Relaxed crystal structures

CaMgO2 (Pnma), relaxed in r2SCAN:
{"group": "Pnma", "cell": {"a": 5.502, "b": 3.222, "c": 10.611}, "sites": [["Ca", "4c", 0.095, 0.25, 0.1413], ["Mg", "4c", 0.4057, 0.25, 0.8918], ["O", "4c", 0.1435, 0.25, 0.7527], ["O", "4c", 0.223, 0.25, 0.4856]]}
